Relaxed structures from a DFT study of W(CO)3 adsorbed on Si-terminated tetragonal WSi2(112)

They can include metastable forms and reference structures, such as a clean host or a free molecule. Learned potentials proposed many of the starting structures, and made any amorphous part.

A slab (C3O3Si60W25), relaxed in rev-vdW-DF2 with the first 48 atoms held:
91
Lattice="12.8777 0 0 -3.2607 9.6582 0 0 0 25" pbc="T T F"
Si 3.079 3.092 6
Si 9.518 3.092 6
Si -0.154 6.311 6
Si 6.285 6.311 6
Si 3.051 9.531 6
Si 9.49 9.531 6
Si 5.51 2.3 6.67
Si 11.949 2.3 6.67
Si 2.276 5.519 6.67
Si 8.715 5.519 6.67
Si -0.957 8.739 6.67
Si 5.482 8.739 6.67
W 1.479 1.485 7.322
W 7.918 1.485 7.322
W 4.685 4.705 7.322
W 11.124 4.705 7.322
W 1.451 7.924 7.322
W 7.89 7.924 7.322
Si 3.887 0.671 7.973
Si 10.326 0.671 7.973
Si 0.654 3.89 7.973
Si 7.093 3.89 7.973
Si 3.86 7.109 7.973
Si 10.299 7.109 7.973
Si 3.085 3.098 8.643
Si 9.524 3.098 8.643
Si -0.148 6.317 8.643
Si 6.29 6.317 8.643
Si 3.057 9.537 8.643
Si 9.496 9.537 8.643
W 5.493 2.283 9.294
W 11.932 2.283 9.294
W 2.26 5.503 9.294
W 8.699 5.503 9.294
W -0.973 8.722 9.294
W 5.465 8.722 9.294
Si 1.462 1.468 9.946
Si 7.901 1.468 9.946
Si 4.668 4.688 9.946
Si 11.107 4.688 9.946
Si 1.435 7.907 9.946
Si 7.874 7.907 9.946
Si 3.893 0.676 10.616
Si 10.332 0.676 10.616
Si 0.66 3.896 10.616
Si 7.099 3.896 10.616
Si 3.866 7.115 10.616
Si 10.304 7.115 10.616
W 3.075 3.105 11.302
W 9.51 3.085 11.27
W -0.156 6.308 11.264
W 6.286 6.306 11.272
W 3.045 9.527 11.308
W 9.495 9.529 11.296
Si 5.494 2.296 11.879
Si 11.945 2.289 11.877
Si 2.26 5.523 11.872
Si 8.71 5.511 11.873
Si -0.957 8.726 11.867
Si 5.479 8.723 11.877
Si 1.434 7.91 12.622
Si 7.916 1.482 12.716
Si 4.676 4.7 12.738
Si 11.074 4.664 12.738
Si 1.46 1.475 12.76
Si 7.86 7.896 12.778
W 3.919 0.678 13.188
W 10.356 0.7 13.182
W 0.666 3.91 13.167
W 7.119 3.929 13.178
W 3.869 7.147 13.191
W 10.327 7.11 13.165
Si 3.079 3.049 13.93
Si 9.484 3.088 13.894
Si -0.202 6.255 13.865
Si 6.252 6.315 13.901
Si 9.462 9.533 13.912
Si 3.061 9.546 13.993
Si 5.623 2.332 14.37
Si 11.905 2.467 14.389
Si 2.364 5.465 14.364
Si 8.724 5.626 14.388
Si -1.002 8.807 14.356
Si 5.511 8.848 14.375
W 1.414 7.88 15.297
C 2.985 7.523 16.494
C 1.112 9.472 16.479
C 0.31 6.815 16.583
O 4.224 0.719 17.188
O 3.872 7.345 17.216
O -0.327 6.199 17.329

A slab (C3O3Si60W25), relaxed in rev-vdW-DF2 with the first 48 atoms held:
91
Lattice="12.8777 0 0 -3.2607 9.6582 0 0 0 25" pbc="T T F"
Si 3.079 3.092 6
Si 9.518 3.092 6
Si -0.154 6.311 6
Si 6.285 6.311 6
Si 3.051 9.531 6
Si 9.49 9.531 6
Si 5.51 2.3 6.67
Si 11.949 2.3 6.67
Si 2.276 5.519 6.67
Si 8.715 5.519 6.67
Si -0.957 8.739 6.67
Si 5.482 8.739 6.67
W 1.479 1.485 7.322
W 7.918 1.485 7.322
W 4.685 4.705 7.322
W 11.124 4.705 7.322
W 1.451 7.924 7.322
W 7.89 7.924 7.322
Si 3.887 0.671 7.973
Si 10.326 0.671 7.973
Si 0.654 3.89 7.973
Si 7.093 3.89 7.973
Si 3.86 7.109 7.973
Si 10.299 7.109 7.973
Si 3.085 3.098 8.643
Si 9.524 3.098 8.643
Si -0.148 6.317 8.643
Si 6.29 6.317 8.643
Si 3.057 9.537 8.643
Si 9.496 9.537 8.643
W 5.493 2.283 9.294
W 11.932 2.283 9.294
W 2.26 5.503 9.294
W 8.699 5.503 9.294
W -0.973 8.722 9.294
W 5.465 8.722 9.294
Si 1.462 1.468 9.946
Si 7.901 1.468 9.946
Si 4.668 4.688 9.946
Si 11.107 4.688 9.946
Si 1.435 7.907 9.946
Si 7.874 7.907 9.946
Si 3.893 0.676 10.616
Si 10.332 0.676 10.616
Si 0.66 3.896 10.616
Si 7.099 3.896 10.616
Si 3.866 7.115 10.616
Si 10.304 7.115 10.616
W 3.077 3.079 11.296
W 9.525 3.079 11.289
W -0.159 6.326 11.284
W 6.278 6.302 11.278
W 3.052 9.534 11.3
W 9.481 9.523 11.262
Si 5.49 2.303 11.922
Si 11.942 2.294 11.895
Si 2.273 5.53 11.893
Si 8.704 5.504 11.874
Si -0.995 8.725 11.88
Si 5.479 8.732 11.882
Si 1.45 1.479 12.577
Si 7.946 1.459 12.686
Si 1.424 7.93 12.73
Si 7.868 7.86 12.729
Si 4.703 4.709 12.756
Si 11.108 4.666 12.758
W 3.867 0.728 13.21
W 10.382 0.686 13.199
W 0.67 3.918 13.175
W 7.122 3.896 13.194
W 10.316 7.108 13.169
W 3.88 7.167 13.184
Si 9.524 3.034 13.912
Si 3.02 3.319 13.889
Si 6.286 6.234 13.917
Si -0.162 6.274 13.902
Si 9.469 9.414 13.908
Si 3.012 9.472 13.923
Si -0.703 2.183 14.442
Si 8.91 5.415 14.362
Si 2.277 5.665 14.427
Si -0.869 8.63 14.413
Si 5.751 8.599 14.372
Si 5.921 2.1 14.527
C 3.734 1.896 14.998
W 1.608 1.316 15.197
O 4.797 2.174 15.847
C -2.183 9.641 16.587
C 1.709 2.536 16.811
O -2.547 8.9 17.409
O 1.798 3.233 17.726

A slab (C3O3Si60W25), relaxed in rev-vdW-DF2 with the first 48 atoms held:
91
Lattice="12.8777 0 0 -3.2607 9.6582 0 0 0 25" pbc="T T F"
Si 3.079 3.092 6
Si 9.518 3.092 6
Si -0.154 6.311 6
Si 6.285 6.311 6
Si 3.051 9.531 6
Si 9.49 9.531 6
Si 5.51 2.3 6.67
Si 11.949 2.3 6.67
Si 2.276 5.519 6.67
Si 8.715 5.519 6.67
Si -0.957 8.739 6.67
Si 5.482 8.739 6.67
W 1.479 1.485 7.322
W 7.918 1.485 7.322
W 4.685 4.705 7.322
W 11.124 4.705 7.322
W 1.451 7.924 7.322
W 7.89 7.924 7.322
Si 3.887 0.671 7.973
Si 10.326 0.671 7.973
Si 0.654 3.89 7.973
Si 7.093 3.89 7.973
Si 3.86 7.109 7.973
Si 10.299 7.109 7.973
Si 3.085 3.098 8.643
Si 9.524 3.098 8.643
Si -0.148 6.317 8.643
Si 6.29 6.317 8.643
Si 3.057 9.537 8.643
Si 9.496 9.537 8.643
W 5.493 2.283 9.294
W 11.932 2.283 9.294
W 2.26 5.503 9.294
W 8.699 5.503 9.294
W -0.973 8.722 9.294
W 5.465 8.722 9.294
Si 1.462 1.468 9.946
Si 7.901 1.468 9.946
Si 4.668 4.688 9.946
Si 11.107 4.688 9.946
Si 1.435 7.907 9.946
Si 7.874 7.907 9.946
Si 3.893 0.676 10.616
Si 10.332 0.676 10.616
Si 0.66 3.896 10.616
Si 7.099 3.896 10.616
Si 3.866 7.115 10.616
Si 10.304 7.115 10.616
W 3.086 3.079 11.289
W 9.516 3.078 11.297
W -0.161 6.302 11.278
W 6.28 6.326 11.284
W 3.042 9.522 11.262
W 9.491 9.534 11.299
Si 5.503 2.295 11.895
Si 11.929 2.303 11.922
Si 2.265 5.504 11.874
Si 8.711 5.53 11.893
Si -0.96 8.732 11.882
Si 5.444 8.725 11.88
Si 7.889 1.479 12.577
Si 1.507 1.459 12.686
Si 1.429 7.859 12.729
Si 7.862 7.93 12.73
Si 4.669 4.666 12.758
Si 11.142 4.709 12.756
W 3.944 0.686 13.2
W 10.306 0.728 13.211
W 0.683 3.896 13.194
W 7.109 3.918 13.175
W 3.877 7.108 13.169
W 10.319 7.167 13.184
Si 3.085 3.034 13.912
Si 9.458 3.32 13.89
Si -0.154 6.234 13.917
Si 6.277 6.274 13.902
Si 3.03 9.414 13.905
Si 9.451 9.472 13.923
Si 5.739 2.181 14.443
Si 2.473 5.414 14.362
Si 8.716 5.665 14.427
Si -0.687 8.599 14.372
Si 5.57 8.629 14.415
Si -0.517 2.099 14.527
C 10.173 1.897 14.997
W 8.048 1.312 15.198
O 11.237 2.174 15.847
C 4.237 9.635 16.579
C 8.162 2.521 16.82
O 3.861 8.893 17.395
O 8.259 3.212 17.738

A slab (C3O3Si60W25), relaxed in rev-vdW-DF2 with the first 48 atoms held:
91
Lattice="12.8777 0 0 -3.2607 9.6582 0 0 0 25" pbc="T T F"
Si 3.079 3.092 6
Si 9.518 3.092 6
Si -0.154 6.311 6
Si 6.285 6.311 6
Si 3.051 9.531 6
Si 9.49 9.531 6
Si 5.51 2.3 6.67
Si 11.949 2.3 6.67
Si 2.276 5.519 6.67
Si 8.715 5.519 6.67
Si -0.957 8.739 6.67
Si 5.482 8.739 6.67
W 1.479 1.485 7.322
W 7.918 1.485 7.322
W 4.685 4.705 7.322
W 11.124 4.705 7.322
W 1.451 7.924 7.322
W 7.89 7.924 7.322
Si 3.887 0.671 7.973
Si 10.326 0.671 7.973
Si 0.654 3.89 7.973
Si 7.093 3.89 7.973
Si 3.86 7.109 7.973
Si 10.299 7.109 7.973
Si 3.085 3.098 8.643
Si 9.524 3.098 8.643
Si -0.148 6.317 8.643
Si 6.29 6.317 8.643
Si 3.057 9.537 8.643
Si 9.496 9.537 8.643
W 5.493 2.283 9.294
W 11.932 2.283 9.294
W 2.26 5.503 9.294
W 8.699 5.503 9.294
W -0.973 8.722 9.294
W 5.465 8.722 9.294
Si 1.462 1.468 9.946
Si 7.901 1.468 9.946
Si 4.668 4.688 9.946
Si 11.107 4.688 9.946
Si 1.435 7.907 9.946
Si 7.874 7.907 9.946
Si 3.893 0.676 10.616
Si 10.332 0.676 10.616
Si 0.66 3.896 10.616
Si 7.099 3.896 10.616
Si 3.866 7.115 10.616
Si 10.304 7.115 10.616
W 3.077 3.089 11.264
W 9.519 3.087 11.272
W -0.149 6.309 11.296
W 6.278 6.307 11.308
W 3.048 9.544 11.302
W 9.483 9.524 11.27
Si 5.493 2.304 11.872
Si 11.943 2.292 11.873
Si 2.276 5.507 11.867
Si 8.712 5.504 11.878
Si -0.961 8.728 11.877
Si 5.466 8.735 11.879
Si 4.667 4.691 12.623
Si 1.429 1.444 12.738
Si 7.909 1.481 12.738
Si 7.889 7.921 12.716
Si 11.093 4.677 12.778
Si 1.433 7.913 12.76
W 3.899 0.69 13.167
W 10.352 0.71 13.178
W 0.683 3.891 13.165
W 7.103 3.928 13.191
W 3.891 7.117 13.188
W 10.329 7.139 13.182
Si 3.031 3.035 13.865
Si 9.485 3.095 13.901
Si -0.183 6.314 13.912
Si 3.051 9.487 13.93
Si 9.457 9.527 13.894
Si 6.294 6.326 13.993
Si 5.596 2.245 14.363
Si 11.956 2.408 14.388
Si 2.231 5.588 14.356
Si 8.743 5.63 14.375
Si 5.596 8.771 14.37
Si -1.001 8.907 14.389
W 4.647 4.66 15.297
C 6.213 4.285 16.496
C 4.362 6.255 16.48
C 3.533 3.605 16.582
O 7.098 4.097 17.219
O 4.223 7.161 17.188
O 2.89 2.994 17.328
